Relaxed structures: Fm-3m Cu(100) on Pnma YAlO3(001)

12 cells of Cu(100) on 2 of YAlO3(001), with [010] along [010]; the film is strained by +3.1% and −0.9% in the plane and −1.3% along its normal. The learned potential PET-MAD placed the film on the substrate, for up to three pairs of terminations. DFT then relaxed up to 6 Å on each side of the interface, with the rest of the substrate held and the rest of the film rigid, and the same atoms of each slab alone.

The interface (Al28Cu84O84Y28), relaxed in r2SCAN+rVV10:
224
Lattice="0 7.3587 0 -10.6164 0 0 0 0 43.2" pbc="T T F"
O -8.899 0.129 6.842
O -3.591 0.129 6.842
O -8.899 3.551 6.84
O -3.59 3.551 6.84
O -10.599 5.519 7.382
O -5.291 5.519 7.382
Y -8.189 5.521 7.648
Y -2.881 5.521 7.648
Y -7.851 1.843 7.678
Y -2.543 1.843 7.678
Al -10.458 3.725 7.804
Al -5.15 3.725 7.804
Al -10.459 7.313 7.805
Al -5.151 7.313 7.805
O -5.518 1.84 7.875
O -0.21 1.84 7.875
O -6.829 3.954 8.767
O -1.521 3.954 8.767
O -6.828 7.083 8.769
O -1.52 7.083 8.769
O -9.535 3.957 9.358
O -4.227 3.957 9.358
O -9.534 7.078 9.356
O -4.226 7.078 9.356
O -8.104 1.839 9.889
O -2.796 1.839 9.889
Y -5.6 5.519 10.235
Y -0.292 5.519 10.235
Al -7.952 0.001 10.321
Al -2.644 0.001 10.321
Al -7.952 3.677 10.322
Al -2.644 3.677 10.322
Y -10.363 1.84 10.376
Y -5.055 1.84 10.376
O -7.826 5.518 10.747
O -2.518 5.518 10.747
O -6.411 0.337 11.393
O -1.103 0.337 11.393
O -6.411 3.342 11.393
O -1.103 3.342 11.393
O -9.051 0.328 11.864
O -3.743 0.328 11.864
O -9.051 3.351 11.864
O -3.743 3.351 11.864
O -10.505 5.519 12.479
O -5.197 5.519 12.479
Y -7.686 1.84 12.847
Y -2.378 1.84 12.847
Al -5.308 0 12.908
Al 0 0 12.908
Al -5.308 3.679 12.908
Al 0 3.679 12.908
Y -8.239 5.519 12.969
Y -2.93 5.519 12.969
O -5.419 1.84 13.338
O -0.111 1.84 13.338
O -6.864 4.001 13.975
O -1.556 4.001 13.975
O -6.864 7.037 13.975
O -1.556 7.037 13.975
O -9.518 4.001 14.426
O -4.21 4.001 14.426
O -9.518 7.037 14.426
O -4.21 7.037 14.426
O -8.073 1.84 15.063
O -2.765 1.84 15.063
Y -5.585 5.519 15.431
Y -0.276 5.519 15.431
Al -7.962 0 15.492
Al -2.654 0 15.492
Al -7.962 3.679 15.492
Al -2.654 3.679 15.492
Y -10.34 1.84 15.553
Y -5.032 1.84 15.553
O -7.851 5.519 15.922
O -2.543 5.519 15.922
O -6.406 0.322 16.558
O -1.098 0.322 16.558
O -6.406 3.357 16.558
O -1.098 3.357 16.558
O -9.06 0.322 17.01
O -3.752 0.322 17.01
O -9.06 3.357 17.01
O -3.752 3.357 17.01
O -10.505 5.519 17.647
O -5.197 5.519 17.647
Y -7.686 1.84 18.015
Y -2.378 1.84 18.015
Al -5.308 0 18.076
Al 0 0 18.076
Al -5.308 3.679 18.076
Al 0 3.679 18.076
Y -8.239 5.519 18.137
Y -2.93 5.519 18.137
O -5.419 1.84 18.506
O -0.111 1.84 18.506
O -6.88 4.007 19.126
O -1.56 3.998 19.122
O -6.878 7.032 19.127
O -1.558 7.042 19.125
O -9.517 3.998 19.622
O -4.205 3.996 19.597
O -9.517 7.042 19.624
O -4.205 7.044 19.599
O -8.105 1.841 20.245
O -2.767 1.84 20.241
Y -5.598 5.521 20.567
Y -0.262 5.519 20.609
Al -7.962 0.015 20.692
Al -2.639 0.005 20.656
Y -10.335 1.84 20.724
Y -5.009 1.842 20.695
Al -7.963 3.668 20.692
Al -2.639 3.678 20.655
O -7.854 5.522 21.124
O -2.525 5.521 21.051
O -6.358 0.293 21.61
O -6.359 3.391 21.607
O -1.073 0.286 21.666
O -1.065 3.399 21.652
O -3.73 0.29 22.231
O -3.732 3.393 22.223
O -9.057 0.33 22.31
O -9.057 3.356 22.308
O -10.454 5.522 22.92
O -5.093 5.523 22.874
Al -5.377 0.025 23.113
Al -5.377 3.663 23.106
Al -0.105 0.032 23.206
Al -0.109 3.658 23.203
Y -2.841 5.529 23.257
Y -2.482 1.846 23.368
Y -8.161 5.521 23.356
Y -7.724 1.845 23.498
O -5.292 1.847 23.619
O -0.195 1.844 23.694
O -6.857 3.892 24.11
O -6.859 7.162 24.119
O -1.672 3.911 24.159
O -1.639 7.107 24.201
Cu -4.496 1.931 25.787
Cu -2.696 0.102 25.874
Cu -0.639 1.953 25.865
Cu -2.686 3.771 25.868
Cu -0.731 5.668 25.895
Cu -6.282 0.064 25.998
Cu -9.614 3.832 26.045
Cu -6.28 3.824 25.996
Cu -4.434 5.62 25.995
Cu -9.6 0.094 26.057
Cu -8.044 1.961 26.272
Cu -8.033 5.637 26.259
Cu -2.637 1.945 27.548
Cu -4.4 0.134 27.624
Cu -4.396 3.757 27.618
Cu -2.609 5.624 27.634
Cu -0.908 0.134 27.676
Cu -6.134 1.949 27.726
Cu -0.908 3.784 27.665
Cu -9.807 1.962 27.814
Cu -9.816 5.637 27.797
Cu -6.152 5.625 27.781
Cu -7.928 0.119 27.864
Cu -7.933 3.799 27.863
Cu -2.665 0.116 29.447
Cu -2.664 3.788 29.445
Cu -9.764 0.119 29.509
Cu -6.12 0.12 29.495
Cu -7.952 1.958 29.516
Cu -4.37 1.953 29.465
Cu -0.951 1.957 29.479
Cu -9.765 3.797 29.51
Cu -6.12 3.783 29.494
Cu -7.965 5.637 29.519
Cu -4.374 5.632 29.465
Cu -0.928 5.635 29.487
Cu -7.957 0.116 31.235
Cu -4.419 0.116 31.235
Cu -0.88 0.116 31.235
Cu -9.727 1.955 31.235
Cu -6.188 1.955 31.235
Cu -2.649 1.955 31.235
Cu -7.957 3.795 31.235
Cu -4.419 3.795 31.235
Cu -0.88 3.795 31.235
Cu -9.727 5.635 31.235
Cu -6.188 5.635 31.235
Cu -2.649 5.635 31.235
Cu -9.728 0.117 32.964
Cu -6.189 0.117 32.964
Cu -2.65 0.117 32.964
Cu -7.959 1.956 32.964
Cu -4.42 1.956 32.964
Cu -0.881 1.956 32.964
Cu -9.728 3.796 32.964
Cu -6.189 3.796 32.964
Cu -2.65 3.796 32.964
Cu -7.959 5.636 32.964
Cu -4.42 5.636 32.964
Cu -0.881 5.636 32.964
Cu -7.96 0.114 34.72
Cu -4.421 0.114 34.72
Cu -0.883 0.114 34.72
Cu -9.729 1.954 34.72
Cu -6.191 1.954 34.72
Cu -2.652 1.954 34.72
Cu -7.96 3.793 34.72
Cu -4.421 3.793 34.72
Cu -0.883 3.793 34.72
Cu -9.729 5.633 34.72
Cu -6.191 5.633 34.72
Cu -2.652 5.633 34.72
Cu -9.73 0.113 36.413
Cu -6.191 0.113 36.413
Cu -2.652 0.113 36.413
Cu -7.961 1.953 36.413
Cu -4.422 1.953 36.413
Cu -0.883 1.953 36.413
Cu -9.73 3.793 36.413
Cu -6.191 3.793 36.413
Cu -2.652 3.793 36.413
Cu -7.961 5.632 36.413
Cu -4.422 5.632 36.413
Cu -0.883 5.632 36.413

The strained slab of Fm-3m Cu(100) alone (Cu84), relaxed in r2SCAN+rVV10:
84
Lattice="0 7.3587 0 -10.6164 0 0 0 0 24" pbc="T T F"
Cu -9.72 0.129 6.787
Cu -6.181 0.129 6.787
Cu -2.642 0.129 6.787
Cu -7.95 1.969 6.787
Cu -4.411 1.969 6.788
Cu -0.873 1.968 6.787
Cu -9.721 3.808 6.787
Cu -6.18 3.808 6.787
Cu -2.642 3.808 6.787
Cu -7.95 5.648 6.786
Cu -4.411 5.648 6.787
Cu -0.873 5.648 6.787
Cu -7.95 0.129 8.485
Cu -4.412 0.129 8.486
Cu -0.872 0.129 8.486
Cu -9.72 1.969 8.485
Cu -6.181 1.969 8.485
Cu -2.641 1.968 8.487
Cu -7.95 3.808 8.484
Cu -4.411 3.808 8.486
Cu -0.872 3.808 8.486
Cu -9.719 5.648 8.485
Cu -6.181 5.648 8.485
Cu -2.642 5.648 8.486
Cu -9.719 0.129 10.252
Cu -6.18 0.129 10.252
Cu -2.641 0.129 10.251
Cu -7.949 1.969 10.251
Cu -4.411 1.969 10.252
Cu -0.872 1.969 10.252
Cu -9.719 3.809 10.252
Cu -6.18 3.809 10.251
Cu -2.641 3.809 10.252
Cu -7.95 5.648 10.251
Cu -4.411 5.648 10.252
Cu -0.872 5.649 10.252
Cu -7.949 0.129 12.001
Cu -4.41 0.129 12.001
Cu -0.872 0.129 12.001
Cu -9.718 1.969 12.001
Cu -6.18 1.969 12.001
Cu -2.641 1.969 12.001
Cu -7.949 3.809 12.001
Cu -4.41 3.809 12.001
Cu -0.872 3.809 12.001
Cu -9.718 5.648 12.001
Cu -6.18 5.648 12.001
Cu -2.641 5.648 12.001
Cu -9.72 0.13 13.729
Cu -6.181 0.13 13.729
Cu -2.642 0.13 13.729
Cu -7.95 1.97 13.729
Cu -4.411 1.97 13.729
Cu -0.873 1.97 13.729
Cu -9.72 3.809 13.729
Cu -6.181 3.809 13.729
Cu -2.642 3.809 13.729
Cu -7.95 5.649 13.729
Cu -4.411 5.649 13.729
Cu -0.873 5.649 13.729
Cu -7.952 0.128 15.486
Cu -4.413 0.128 15.486
Cu -0.874 0.128 15.486
Cu -9.721 1.967 15.486
Cu -6.182 1.967 15.486
Cu -2.644 1.967 15.486
Cu -7.952 3.807 15.486
Cu -4.413 3.807 15.486
Cu -0.874 3.807 15.486
Cu -9.721 5.647 15.486
Cu -6.182 5.647 15.486
Cu -2.644 5.647 15.486
Cu -9.722 0.127 17.179
Cu -6.183 0.127 17.179
Cu -2.644 0.127 17.179
Cu -7.952 1.967 17.179
Cu -4.413 1.967 17.179
Cu -0.875 1.967 17.179
Cu -9.722 3.806 17.179
Cu -6.183 3.806 17.179
Cu -2.644 3.806 17.179
Cu -7.952 5.646 17.179
Cu -4.413 5.646 17.179
Cu -0.875 5.646 17.179

The interface (Al28Cu84O84Y28), relaxed in r2SCAN+rVV10:
224
Lattice="0 7.3587 0 -10.6164 0 0 0 0 43.2" pbc="T T F"
O -7.224 0.106 6.752
O -1.916 0.106 6.752
O -8.912 3.605 6.84
O -3.604 3.605 6.84
O -10.472 5.619 7.353
O -5.163 5.619 7.353
Y -7.856 1.975 7.738
Y -2.548 1.975 7.738
Y -8.159 5.644 7.68
Y -2.851 5.644 7.68
Al -10.424 3.791 7.824
Al -5.116 3.791 7.824
Al -5.666 7.308 7.781
Al -0.358 7.308 7.781
O -5.422 1.831 7.946
O -0.114 1.831 7.946
O -6.816 3.99 8.71
O -1.508 3.99 8.71
O -6.749 6.945 9.135
O -1.44 6.945 9.135
O -9.423 7.127 9.166
O -4.115 7.127 9.166
O -9.529 3.94 9.406
O -4.221 3.94 9.406
O -8.046 1.857 9.967
O -2.738 1.857 9.967
Y -5.52 5.529 10.342
Y -0.212 5.529 10.342
Y -10.365 1.824 10.394
Y -5.057 1.824 10.394
Al -7.955 3.687 10.408
Al -2.647 3.687 10.408
Al -7.955 7.352 10.413
Al -2.647 7.352 10.413
O -7.866 5.495 10.855
O -2.558 5.495 10.855
O -6.384 3.365 11.435
O -1.076 3.365 11.435
O -6.432 0.361 11.533
O -1.124 0.361 11.533
O -9.096 0.319 11.878
O -3.788 0.319 11.878
O -9.049 3.343 11.942
O -3.74 3.343 11.942
O -10.505 5.519 12.56
O -5.197 5.519 12.56
Y -7.686 1.84 12.928
Y -2.378 1.84 12.928
Al -5.308 0 12.989
Al 0 0 12.989
Al -5.308 3.679 12.989
Al 0 3.679 12.989
Y -8.239 5.519 13.05
Y -2.93 5.519 13.05
O -5.419 1.84 13.419
O -0.111 1.84 13.419
O -6.864 4.001 14.056
O -1.556 4.001 14.056
O -6.864 7.037 14.056
O -1.556 7.037 14.056
O -9.518 4.001 14.507
O -4.21 4.001 14.507
O -9.518 7.037 14.507
O -4.21 7.037 14.507
O -8.073 1.84 15.144
O -2.765 1.84 15.144
Y -5.585 5.519 15.512
Y -0.276 5.519 15.512
Al -7.962 0 15.573
Al -2.654 0 15.573
Y -10.34 1.84 15.634
Y -5.032 1.84 15.634
Al -7.962 3.679 15.573
Al -2.654 3.679 15.573
O -7.851 5.519 16.003
O -2.543 5.519 16.003
O -6.406 0.322 16.64
O -1.098 0.322 16.64
O -6.406 3.357 16.64
O -1.098 3.357 16.64
O -9.06 0.322 17.091
O -3.752 0.322 17.091
O -9.06 3.357 17.091
O -3.752 3.357 17.091
O -10.505 5.519 17.728
O -5.197 5.519 17.728
Y -7.686 1.84 18.096
Y -2.378 1.84 18.096
Al -5.308 0 18.157
Al 0 0 18.157
Al -5.308 3.679 18.157
Al 0 3.679 18.157
Y -8.239 5.519 18.218
Y -2.93 5.519 18.218
O -5.419 1.84 18.587
O -0.111 1.84 18.587
O -6.868 4.004 19.219
O -1.57 4.019 19.208
O -6.833 7.049 19.273
O -1.526 7.045 19.286
O -9.5 7.001 19.617
O -4.197 7.009 19.625
O -9.537 3.989 19.707
O -4.235 3.974 19.716
O -8.057 1.855 20.31
O -2.733 1.862 20.304
Al -2.688 0.009 20.744
Al -7.966 3.671 20.746
Al -2.66 3.673 20.745
Y -5.563 5.521 20.736
Y -0.272 5.528 20.717
Al -7.984 7.357 20.731
Y -10.414 1.829 20.818
Y -5.106 1.848 20.785
O -7.861 5.506 21.162
O -2.607 5.506 21.174
O -1.08 3.448 21.735
O -6.391 3.396 21.788
O -6.53 0.241 22.007
O -1.243 0.204 22.027
O -9.193 0.371 22.03
O -3.89 0.447 22.035
O -9.05 3.403 22.371
O -3.771 3.355 22.422
O -10.471 5.516 23.049
O -5.194 5.527 23.051
Al -10.4 0.031 23.335
Al -5.086 0.048 23.301
Al -0.098 3.635 23.288
Y -7.823 1.761 23.413
Al -5.417 3.597 23.354
Y -8.107 5.42 23.389
Y -2.781 5.437 23.411
Y -2.458 1.772 23.464
O -0.096 1.812 23.621
O -5.533 1.745 23.831
O -6.949 3.835 24.335
O -1.615 3.788 24.296
O -8.828 7.305 24.407
O -3.584 7.27 24.393
Cu -9.678 1.122 26.043
Cu -6.068 1.16 26.039
Cu -6.065 4.793 26.009
Cu -0.818 2.94 26.072
Cu -7.945 3.035 26.067
Cu -4.28 2.984 26.131
Cu -4.333 6.58 26.102
Cu -0.84 6.632 26.132
Cu -7.844 6.668 26.087
Cu -2.574 1.065 26.232
Cu -2.564 4.743 26.204
Cu -9.695 4.796 26.158
Cu -0.771 1.114 27.828
Cu -7.87 1.161 27.77
Cu -9.654 2.939 27.791
Cu -6.127 2.962 27.812
Cu -7.86 4.837 27.811
Cu -4.377 4.795 27.825
Cu -9.639 6.647 27.84
Cu -6.117 6.645 27.768
Cu -4.374 1.115 27.857
Cu -2.556 2.913 27.878
Cu -0.803 4.792 27.885
Cu -2.584 6.59 27.89
Cu -9.63 1.117 29.587
Cu -6.134 1.114 29.593
Cu -2.568 1.094 29.599
Cu -0.781 2.947 29.605
Cu -7.891 2.971 29.581
Cu -4.358 2.955 29.599
Cu -9.634 4.79 29.589
Cu -6.119 4.792 29.589
Cu -2.594 4.771 29.606
Cu -4.375 6.633 29.595
Cu -0.794 6.641 29.609
Cu -7.866 6.654 29.582
Cu -7.883 1.113 31.342
Cu -4.344 1.113 31.342
Cu -0.805 1.113 31.342
Cu -9.652 2.953 31.342
Cu -6.114 2.953 31.342
Cu -2.575 2.953 31.342
Cu -7.883 4.792 31.342
Cu -4.344 4.792 31.342
Cu -0.805 4.792 31.342
Cu -9.652 6.632 31.342
Cu -6.114 6.632 31.342
Cu -2.575 6.632 31.342
Cu -9.654 1.114 33.071
Cu -6.115 1.114 33.071
Cu -2.576 1.114 33.071
Cu -7.884 2.954 33.071
Cu -4.345 2.954 33.071
Cu -0.807 2.954 33.071
Cu -9.654 4.793 33.071
Cu -6.115 4.793 33.071
Cu -2.576 4.793 33.071
Cu -7.884 6.633 33.071
Cu -4.345 6.633 33.071
Cu -0.807 6.633 33.071
Cu -7.886 1.111 34.827
Cu -4.347 1.111 34.827
Cu -0.808 1.111 34.827
Cu -9.655 2.951 34.827
Cu -6.116 2.951 34.827
Cu -2.578 2.951 34.827
Cu -7.886 4.791 34.827
Cu -4.347 4.791 34.827
Cu -0.808 4.791 34.827
Cu -9.655 6.63 34.827
Cu -6.116 6.63 34.827
Cu -2.578 6.63 34.827
Cu -9.656 1.111 36.521
Cu -6.117 1.111 36.521
Cu -2.578 1.111 36.521
Cu -7.886 2.95 36.521
Cu -4.348 2.95 36.521
Cu -0.809 2.95 36.521
Cu -9.656 4.79 36.521
Cu -6.117 4.79 36.521
Cu -2.578 4.79 36.521
Cu -7.886 6.63 36.521
Cu -4.348 6.63 36.521
Cu -0.809 6.63 36.521
